Relaxed structures: Fm-3m Pt(111) on Fm-3m ZrO2(111)

12 cells of Pt(111) on 7 of ZrO2(111), with [1-21] along [2-31]; the film is strained by −1.4% and −1.4% in the plane and +2.1% along its normal. The learned potential PET-MAD placed the film on the substrate, for up to three pairs of terminations. DFT then relaxed up to 6 Å on each side of the interface, with the rest of the substrate held and the rest of the film rigid, and the same atoms of each slab alone.

The interface (O98Pt72Zr49), relaxed in r2SCAN+rVV10:
219
Lattice="-1.7963 9.3339 0 -7.1852 -6.2226 0 0 0 46.08" pbc="T T F"
O -7.182 -4.148 6.657
O -5.386 -1.037 6.657
O -1.793 -1.037 6.657
O -7.182 2.074 6.657
O -3.59 2.074 6.657
O -5.386 5.186 6.657
O -1.793 5.186 6.657
Zr -5.391 -3.12 7.451
Zr -7.187 -0.008 7.451
Zr -3.594 -0.008 7.451
Zr -5.391 3.103 7.451
Zr -1.798 3.103 7.451
Zr -3.594 6.214 7.451
Zr -1.798 9.326 7.451
O -7.183 -2.076 8.191
O -3.591 -2.076 8.191
O -5.387 1.035 8.191
O -1.794 1.035 8.191
O -7.183 4.146 8.191
O -3.591 4.146 8.191
O -1.794 7.258 8.191
O -5.388 -3.113 9.599
O -7.184 -0.002 9.599
O -3.592 -0.002 9.599
O -5.388 3.109 9.599
O -1.796 3.109 9.599
O -3.592 6.221 9.599
O -1.796 9.332 9.599
Zr -7.19 -2.076 10.345
Zr -3.597 -2.076 10.345
Zr -5.393 1.035 10.345
Zr -1.801 1.035 10.345
Zr -7.19 4.146 10.345
Zr -3.597 4.146 10.345
Zr -1.801 7.257 10.345
O -7.184 -4.15 11.074
O -5.388 -1.039 11.074
O -1.796 -1.039 11.074
O -7.184 2.073 11.074
O -3.592 2.072 11.074
O -5.388 5.184 11.074
O -1.796 5.184 11.074
O -7.185 -2.074 12.543
O -3.593 -2.074 12.543
O -5.389 1.037 12.543
O -1.796 1.037 12.543
O -7.185 4.148 12.543
O -3.593 4.148 12.543
O -1.796 7.26 12.543
Zr -7.185 -4.148 13.277
Zr -5.389 -1.037 13.277
Zr -1.796 -1.037 13.277
Zr -7.185 2.074 13.277
Zr -3.593 2.074 13.277
Zr -5.389 5.186 13.277
Zr -1.796 5.186 13.277
O -5.389 -3.111 14.01
O -7.185 0 14.01
O -3.593 0 14.01
O 0 0 14.01
O -5.389 3.111 14.01
O -1.796 3.111 14.01
O -3.593 6.223 14.01
O -7.185 -4.148 15.477
O -5.389 -1.037 15.477
O -1.796 -1.037 15.477
O -7.185 2.074 15.477
O -3.593 2.074 15.477
O -5.389 5.186 15.477
O -1.796 5.186 15.477
Zr -5.389 -3.111 16.21
Zr -7.185 0 16.21
Zr -3.593 0 16.21
Zr 0 0 16.21
Zr -5.389 3.111 16.21
Zr -1.796 3.111 16.21
Zr -3.593 6.223 16.21
O -7.185 -2.074 16.944
O -3.593 -2.074 16.944
O -5.389 1.037 16.944
O -1.796 1.037 16.944
O -7.185 4.148 16.944
O -3.593 4.148 16.944
O -1.796 7.26 16.944
O -5.389 -3.111 18.41
O -7.185 0 18.41
O -3.593 0 18.41
O 0 0 18.41
O -5.389 3.111 18.41
O -1.796 3.111 18.41
O -3.593 6.223 18.41
Zr -7.185 -2.074 19.143
Zr -3.593 -2.074 19.143
Zr -5.389 1.037 19.143
Zr -1.796 1.037 19.143
Zr -7.185 4.148 19.143
Zr -3.593 4.148 19.143
Zr -1.796 7.26 19.143
O -7.185 -4.148 19.877
O -5.389 -1.037 19.877
O -1.796 -1.037 19.877
O -7.185 2.074 19.877
O -3.593 2.074 19.877
O -5.389 5.186 19.877
O -1.796 5.186 19.877
O -3.635 -2.104 21.324
O -7.189 -2.034 21.333
O -5.357 1.017 21.331
O -1.847 1.08 21.334
O -1.775 7.178 21.333
O -7.135 4.197 21.356
O -3.592 4.158 21.434
Zr -7.161 -4.196 22.096
Zr -5.38 -1.026 22.088
Zr -1.78 -0.988 22.081
Zr -3.611 2.034 22.068
Zr -7.237 2.062 22.096
Zr -5.402 5.222 22.064
Zr -1.747 5.186 22.068
O -1.806 9.308 22.583
O -3.567 -0.059 22.831
O -5.454 3.022 22.826
O -1.699 3.097 22.845
O -3.634 6.35 22.837
O -5.454 -3.052 22.876
O -7.125 0.023 22.88
O -3.564 2.053 24.198
O -5.402 5.138 24.171
O -1.837 5.249 24.194
O -7.098 -4.36 24.303
O -7.341 2.084 24.347
O -5.328 -0.972 24.356
O -1.731 -0.881 24.378
Zr -5.395 3.1 24.897
Zr -1.773 3.136 24.912
Zr -3.609 6.245 24.91
Zr -5.418 -3.103 25.017
Zr -7.183 -0.003 25.072
Zr -3.578 0.011 25.074
Zr -0.004 -0.001 25.361
O -7.218 -2.092 25.486
O -3.591 -2.199 25.701
O -5.331 1.138 25.733
O -3.592 4.155 25.671
O -7.014 4.112 25.838
O -1.932 7.136 25.841
O -1.82 1.272 25.857
Pt -3.664 4.203 27.748
Pt -3.655 -2.991 27.787
Pt -4.647 1.597 27.786
Pt -6.431 3.741 27.836
Pt -1.871 2.064 27.861
Pt -0.954 4.701 27.919
Pt -2.726 6.829 27.872
Pt -6.368 -3.543 28.023
Pt -5.492 -0.99 27.985
Pt -2.818 -0.444 27.989
Pt -0.082 0.046 28.045
Pt -7.272 1.053 28.036
Pt -3.413 2.638 30.042
Pt -5.171 4.766 30.028
Pt -2.44 -2.022 30.217
Pt -6.076 2.175 30.208
Pt -2.485 5.221 30.155
Pt -6.066 -5.126 30.33
Pt -5.143 -2.531 30.292
Pt -6.976 -0.497 30.331
Pt -4.286 0.082 30.284
Pt -1.595 0.565 30.337
Pt -0.722 3.13 30.262
Pt -1.566 7.81 30.353
Pt -4.847 3.178 32.444
Pt -4.805 -4.11 32.545
Pt -3.936 -1.5 32.544
Pt -2.181 3.654 32.5
Pt -3.952 5.73 32.484
Pt -6.64 -2.056 32.566
Pt -1.266 -1.008 32.588
Pt -5.753 0.575 32.553
Pt -3.073 1.119 32.559
Pt -0.351 1.59 32.593
Pt -7.528 2.622 32.58
Pt -1.282 6.216 32.579
Pt -6.316 -3.607 34.84
Pt -3.622 -3.088 34.84
Pt -5.418 -1.014 34.84
Pt -2.724 -0.495 34.84
Pt -0.029 0.023 34.84
Pt -7.214 1.06 34.84
Pt -4.52 1.579 34.84
Pt -1.825 2.098 34.84
Pt -6.316 3.653 34.84
Pt -3.622 4.172 34.84
Pt -0.927 4.69 34.84
Pt -2.724 6.764 34.84
Pt -6.015 -5.162 37.138
Pt -5.116 -2.569 37.138
Pt -2.422 -2.051 37.138
Pt -6.913 -0.495 37.138
Pt -4.218 0.024 37.138
Pt -1.524 0.542 37.138
Pt -6.014 2.098 37.138
Pt -3.32 2.616 37.138
Pt -0.626 3.135 37.138
Pt -5.116 4.691 37.138
Pt -2.422 5.209 37.138
Pt -1.524 7.802 37.138
Pt -4.819 -4.123 39.477
Pt -6.615 -2.048 39.477
Pt -3.921 -1.53 39.477
Pt -1.227 -1.011 39.477
Pt -5.717 0.544 39.477
Pt -3.023 1.063 39.477
Pt -0.328 1.581 39.477
Pt -7.514 2.619 39.477
Pt -4.819 3.137 39.477
Pt -2.125 3.656 39.477
Pt -3.921 5.73 39.477
Pt -1.227 6.248 39.477

The strained slab of Fm-3m Pt(111) alone (Pt72), relaxed in r2SCAN+rVV10:
72
Lattice="-1.7963 9.3339 0 -7.1852 -6.2226 0 0 0 25.6" pbc="T T F"
Pt -3.621 4.165 7.049
Pt -6.315 -3.613 7.053
Pt -3.621 -3.095 7.052
Pt -5.417 -1.021 7.053
Pt -2.723 -0.502 7.053
Pt -0.028 0.017 7.053
Pt -7.214 1.054 7.053
Pt -4.519 1.572 7.052
Pt -1.825 2.091 7.052
Pt -6.316 3.646 7.052
Pt -0.926 4.683 7.052
Pt -2.723 6.758 7.052
Pt -6.014 -5.164 9.373
Pt -5.116 -2.571 9.372
Pt -2.423 -2.051 9.372
Pt -6.915 -0.498 9.373
Pt -4.22 0.023 9.372
Pt -1.524 0.542 9.373
Pt -6.016 2.095 9.372
Pt -3.321 2.615 9.37
Pt -0.625 3.133 9.372
Pt -5.116 4.689 9.371
Pt -2.423 5.207 9.37
Pt -1.526 7.799 9.373
Pt -7.479 -4.649 11.665
Pt -4.784 -4.131 11.665
Pt -6.58 -2.057 11.665
Pt -3.886 -1.538 11.665
Pt -1.191 -1.019 11.665
Pt -8.377 0.017 11.665
Pt -5.683 0.536 11.665
Pt -2.988 1.055 11.664
Pt -7.478 2.61 11.665
Pt -4.784 3.129 11.664
Pt -2.09 3.647 11.664
Pt -3.886 5.722 11.664
Pt -6.256 -3.614 13.953
Pt -8.053 -1.54 13.953
Pt -5.358 -1.022 13.953
Pt -2.664 -0.503 13.953
Pt -7.155 1.053 13.953
Pt -4.46 1.571 13.953
Pt -1.766 2.09 13.953
Pt -8.951 3.127 13.953
Pt -6.256 3.645 13.953
Pt -3.562 4.164 13.953
Pt -5.358 6.238 13.953
Pt -2.664 6.757 13.953
Pt -7.751 -3.095 16.251
Pt -5.057 -2.577 16.251
Pt -6.853 -0.503 16.251
Pt -4.159 0.016 16.251
Pt -1.464 0.534 16.251
Pt -8.649 1.571 16.251
Pt -5.955 2.09 16.251
Pt -3.26 2.608 16.251
Pt -7.751 4.164 16.251
Pt -5.057 4.683 16.251
Pt -2.362 5.201 16.251
Pt -4.159 7.275 16.251
Pt -7.454 -4.649 18.59
Pt -6.556 -2.056 18.59
Pt -3.861 -1.538 18.59
Pt -8.352 0.018 18.59
Pt -5.658 0.537 18.59
Pt -2.963 1.055 18.59
Pt -7.454 2.611 18.59
Pt -4.76 3.129 18.59
Pt -2.065 3.648 18.59
Pt -6.556 5.204 18.59
Pt -3.861 5.722 18.59
Pt -2.963 8.315 18.59
